Relaxed structures: P63/mmc Ti(0001) on P42/nmc HfO2(100)

10 cells of Ti(0001) on 4 of HfO2(100), with [1-100] along [001]; the film is strained by +1.5% and −2.7% in the plane and +0.2% along its normal. The learned potential PET-MAD placed the film on the substrate, for up to three pairs of terminations. DFT then relaxed up to 6 Å on each side of the interface, with the rest of the substrate held and the rest of the film rigid, and the same atoms of each slab alone.

The interface (Hf44O88Ti50), relaxed in r2SCAN+rVV10:
182
Lattice="0 5.1523 0 -14.2569 0 0 0 0 43.2" pbc="T T F"
O -12.475 0.911 6.867
O -8.911 0.911 6.867
O -5.346 0.911 6.867
O -1.782 0.911 6.867
O -12.476 3.343 6.932
O -8.912 3.343 6.932
O -5.348 3.343 6.932
O -1.783 3.343 6.932
Hf -10.693 2.046 7.207
Hf -7.129 2.046 7.207
Hf -3.565 2.046 7.207
Hf -0.001 2.046 7.207
Hf -12.475 4.676 8.472
Hf -8.91 4.676 8.472
Hf -5.346 4.676 8.472
Hf -1.782 4.676 8.472
O -10.692 0.693 8.719
O -7.127 0.693 8.719
O -3.563 0.693 8.719
O 0.001 0.693 8.719
O -10.694 3.313 8.766
O -7.129 3.313 8.766
O -3.565 3.313 8.766
O -0.001 3.313 8.766
O -12.476 4.135 10.532
O -8.912 4.135 10.532
O -5.348 4.135 10.532
O -1.784 4.135 10.532
O -12.474 1.568 10.688
O -8.91 1.568 10.688
O -5.346 1.568 10.688
O -1.782 1.568 10.688
Hf -14.255 2.522 10.698
Hf -10.691 2.522 10.698
Hf -7.126 2.522 10.698
Hf -3.562 2.522 10.698
Hf -12.475 0 12.371
Hf -8.911 0 12.371
Hf -5.346 0 12.371
Hf -1.782 0 12.371
O -10.693 1.038 12.371
O -7.128 1.038 12.371
O -3.564 1.038 12.371
O 0 1.038 12.371
O -10.693 3.615 12.371
O -7.128 3.615 12.371
O -3.564 3.615 12.371
O 0 3.615 12.371
O -12.475 1.538 14.154
O -8.911 1.538 14.154
O -5.346 1.538 14.154
O -1.782 1.538 14.154
Hf -10.693 2.576 14.154
Hf -7.128 2.576 14.154
Hf -3.564 2.576 14.154
Hf 0 2.576 14.154
O -12.475 4.114 14.154
O -8.911 4.114 14.154
O -5.346 4.114 14.154
O -1.782 4.114 14.154
Hf -12.475 0 15.936
Hf -8.911 0 15.936
Hf -5.346 0 15.936
Hf -1.782 0 15.936
O -10.693 1.038 15.936
O -7.128 1.038 15.936
O -3.564 1.038 15.936
O 0 1.038 15.936
O -10.693 3.615 15.936
O -7.128 3.615 15.936
O -3.564 3.615 15.936
O 0 3.615 15.936
O -12.475 1.538 17.718
O -8.911 1.538 17.718
O -5.346 1.538 17.718
O -1.782 1.538 17.718
Hf -10.693 2.576 17.718
Hf -7.128 2.576 17.718
Hf -3.564 2.576 17.718
Hf 0 2.576 17.718
O -12.475 4.114 17.718
O -8.911 4.114 17.718
O -5.346 4.114 17.718
O -1.782 4.114 17.718
Hf -12.475 0 19.5
Hf -8.911 0 19.5
Hf -5.346 0 19.5
Hf -1.782 0 19.5
O -10.693 1.038 19.5
O -7.128 1.038 19.5
O -3.564 1.038 19.5
O 0 1.038 19.5
O -10.693 3.615 19.5
O -7.128 3.615 19.5
O -3.564 3.615 19.5
O 0 3.615 19.5
O -1.767 1.582 21.152
Hf -10.681 2.551 21.215
O -8.907 4.04 21.242
O -12.47 4.083 21.218
O -12.47 1.498 21.335
O -8.933 1.476 21.262
Hf -7.088 2.615 21.288
Hf -0.042 2.596 21.274
O -5.384 4.106 21.268
O -1.84 4.169 21.395
Hf -3.495 2.76 21.484
O -5.313 1.543 21.593
O -10.746 3.719 22.904
O -14.213 3.828 22.955
O -7.13 3.793 22.987
Hf -9.002 5.048 23.016
Hf -12.482 5.113 22.973
O -3.71 4.238 23.128
Hf -5.566 0.046 23.191
Hf -1.796 0.085 23.284
O -10.697 1.117 23.318
O -14.178 1.212 23.271
O -7.463 1.189 23.29
O -2.846 1.83 23.355
O -5.284 1.65 24.475
Hf -7.231 2.63 24.842
Hf -14.036 2.791 24.755
Hf -10.695 2.763 24.774
O -8.98 3.987 24.77
O -12.396 4.108 24.808
Hf -3.727 3.036 25.029
O -1.589 3.986 24.999
O -5.699 4.18 25.118
O -12.3 1.701 25.707
O -0.866 1.434 25.845
O -9.172 1.66 25.78
Ti -5.117 0.695 26.384
Ti -2.347 0.466 26.733
Ti -13.647 0.758 27.119
Ti -10.739 0.797 27.067
Ti -1.129 3.114 27.121
Ti -9.192 3.408 27.15
Ti -7.829 0.955 27.248
Ti -12.27 3.369 27.16
Ti -6.23 3.341 27.3
Ti -3.676 2.751 27.747
Ti -10.742 2.473 29.331
Ti -0.864 4.907 29.256
Ti -13.619 2.485 29.415
Ti -6.404 4.981 29.387
Ti -12.169 5.059 29.372
Ti -9.352 5.053 29.382
Ti -3.637 5.087 29.351
Ti -7.935 2.549 29.502
Ti -2.055 2.293 29.585
Ti -5.21 2.351 29.641
Ti -13.615 0.803 31.751
Ti -10.764 0.803 31.751
Ti -7.912 0.803 31.751
Ti -5.061 0.803 31.751
Ti -2.209 0.803 31.751
Ti -12.189 3.38 31.751
Ti -9.338 3.38 31.751
Ti -6.486 3.38 31.751
Ti -3.635 3.38 31.751
Ti -0.784 3.38 31.751
Ti -13.614 2.413 34.113
Ti -10.763 2.413 34.113
Ti -7.912 2.413 34.113
Ti -5.06 2.413 34.113
Ti -2.209 2.413 34.113
Ti -12.189 4.989 34.113
Ti -9.337 4.989 34.113
Ti -6.486 4.989 34.113
Ti -3.635 4.989 34.113
Ti -0.783 4.989 34.113
Ti -13.622 0.77 36.291
Ti -10.77 0.77 36.291
Ti -7.919 0.77 36.291
Ti -5.068 0.77 36.291
Ti -2.216 0.77 36.291
Ti -12.196 3.347 36.291
Ti -9.345 3.347 36.291
Ti -6.493 3.347 36.291
Ti -3.642 3.347 36.291
Ti -0.791 3.347 36.291

The strained slab of P63/mmc Ti(0001) alone (Ti50), relaxed in r2SCAN+rVV10:
50
Lattice="0 5.1523 0 -14.2569 0 0 0 0 22.4" pbc="T T F"
Ti -13.549 0.669 6.674
Ti -10.697 0.67 6.677
Ti -7.846 0.668 6.675
Ti -4.994 0.67 6.676
Ti -2.143 0.67 6.676
Ti -12.123 3.246 6.674
Ti -9.272 3.248 6.676
Ti -6.418 3.246 6.674
Ti -3.569 3.245 6.674
Ti -0.717 3.246 6.678
Ti -13.548 2.3 8.838
Ti -10.698 2.303 8.838
Ti -7.846 2.302 8.836
Ti -4.994 2.302 8.84
Ti -2.145 2.302 8.839
Ti -12.124 4.877 8.838
Ti -9.272 4.88 8.841
Ti -6.421 4.878 8.838
Ti -3.568 4.876 8.837
Ti -0.717 4.88 8.839
Ti -13.546 0.696 11.2
Ti -10.695 0.696 11.2
Ti -7.844 0.696 11.2
Ti -4.992 0.696 11.2
Ti -2.141 0.696 11.2
Ti -12.121 3.272 11.2
Ti -9.269 3.272 11.2
Ti -6.418 3.272 11.2
Ti -3.567 3.272 11.2
Ti -0.715 3.272 11.2
Ti -13.546 2.305 13.562
Ti -10.694 2.305 13.562
Ti -7.843 2.305 13.562
Ti -4.992 2.305 13.562
Ti -2.14 2.305 13.562
Ti -12.12 4.882 13.562
Ti -9.269 4.882 13.562
Ti -6.417 4.882 13.562
Ti -3.566 4.882 13.562
Ti -0.715 4.882 13.562
Ti -13.553 0.663 15.74
Ti -10.702 0.663 15.74
Ti -7.851 0.663 15.74
Ti -4.999 0.663 15.74
Ti -2.148 0.663 15.74
Ti -12.127 3.239 15.74
Ti -9.276 3.239 15.74
Ti -6.425 3.239 15.74
Ti -3.573 3.239 15.74
Ti -0.722 3.239 15.74
